Relaxed structures from a DFT study of these cases:
- bulk tetragonal (P4mm) BaTiO3; stress-free
- bulk fcc Ir; stress-free
- a shorted capacitor of tetragonal (P4mm) BaTiO3 (001) between Ir(001) electrodes; 16 cation planes thick, ending in TiO2 below and BaO above, fcc Ir strained to fit the film, abrupt single-domain model

They can include metastable forms, forms that only their symmetry keeps from distorting, and reference structures, such as a clean host or a free molecule. Many lattices were held, and may come from another functional. Learned potentials proposed many of the starting structures, and made any amorphous part.

A periodic stack of film and electrode (8 Ba, 10 Ir, 24 O and 8 Ti atoms), relaxed in r2SCAN+rVV10 with its third lattice vector free:
50
Lattice="3.9652 0 0 0 3.9652 0 0 -1.9826 43.3284" pbc="T T T"
O 1.983 0 1.914
O 0 1.983 1.914
Ti 1.983 1.983 2.069
O 1.983 1.983 3.892
Ba 0 0 4.05
O 1.983 0 5.989
O 0 1.983 5.99
Ti 1.983 1.983 6.15
O 1.983 1.983 7.97
Ba 0 0 8.125
O 1.983 0 10.07
O 0 1.983 10.07
Ti 1.983 1.983 10.231
O 1.983 1.983 12.052
Ba 0 0 12.207
O 1.983 0 14.156
O 0 1.983 14.156
Ti 1.983 1.983 14.318
O 1.983 1.983 16.139
Ba 0 0 16.292
O 1.983 0 18.239
O 0 1.983 18.24
Ti 1.983 1.983 18.401
O 1.983 1.983 20.221
Ba 0 0 20.374
O 1.983 0 22.32
O 0 1.983 22.321
Ti 1.983 1.983 22.481
O 1.983 1.983 24.298
Ba 0 0 24.459
O 1.983 0 26.429
O 0 1.983 26.43
Ti 1.983 1.983 26.581
O 1.983 1.983 28.37
Ba 0 0 28.557
Ir 0 0 31.819
Ir 1.983 1.983 31.776
Ir 1.983 0 33.549
Ir 0 1.983 33.54
Ir 0 0 35.477
Ir 1.983 1.983 35.467
Ir 1.983 0 37.334
Ir 0 1.983 37.371
Ir 0 0 39.179
Ir 1.983 1.983 39.179
O 0 0 41.224
O 1.983 1.983 41.226
Ti 1.983 0 41.287
O 1.983 0 43.148
Ba 0 -1.983 43.324

A periodic stack of film and electrode (8 Ba, 10 Ir, 24 O and 8 Ti atoms), relaxed in r2SCAN+rVV10 with its third lattice vector free:
50
Lattice="3.9652 0 0 0 3.9652 0 0 -1.9826 42.2865" pbc="T T T"
Ba 0 0 0.074
O 1.983 0 1.948
O 0 1.983 1.947
Ti 1.983 1.983 2.058
O 1.983 1.983 3.899
Ba 0 0 4.027
O 1.983 0 5.986
O 0 1.983 5.986
Ti 1.983 1.983 6.118
O 1.983 1.983 7.963
Ba 0 0 8.076
O 1.983 0 10.04
O 0 1.983 10.04
Ti 1.983 1.983 10.17
O 1.983 1.983 12.018
Ba 0 0 12.127
O 1.983 0 14.093
O 0 1.983 14.093
Ti 1.983 1.983 14.219
O 1.983 1.983 16.072
Ba 0 0 16.176
O 1.983 0 18.143
O 0 1.983 18.143
Ti 1.983 1.983 18.264
O 1.983 1.983 20.123
Ba 0 0 20.218
O 1.983 0 22.186
O 0 1.983 22.187
Ti 1.983 1.983 22.298
Ba 0 0 24.246
O 1.983 1.983 24.168
O 1.983 0 26.216
O 0 1.983 26.217
Ti 1.983 1.983 26.309
Ba 0 0 28.246
O 1.983 1.983 28.201
O 1.983 0 30.169
O 0 1.983 30.177
Ti 1.983 1.983 30.292
Ir 1.983 0 32.23
Ir 0 1.983 32.238
Ir 0 0 34.075
Ir 1.983 1.983 34.115
Ir 1.983 0 35.978
Ir 0 1.983 35.956
Ir 0 0 37.889
Ir 1.983 1.983 37.877
Ir 0 1.983 39.544
Ir 1.983 0 39.834
O 1.983 0 41.948
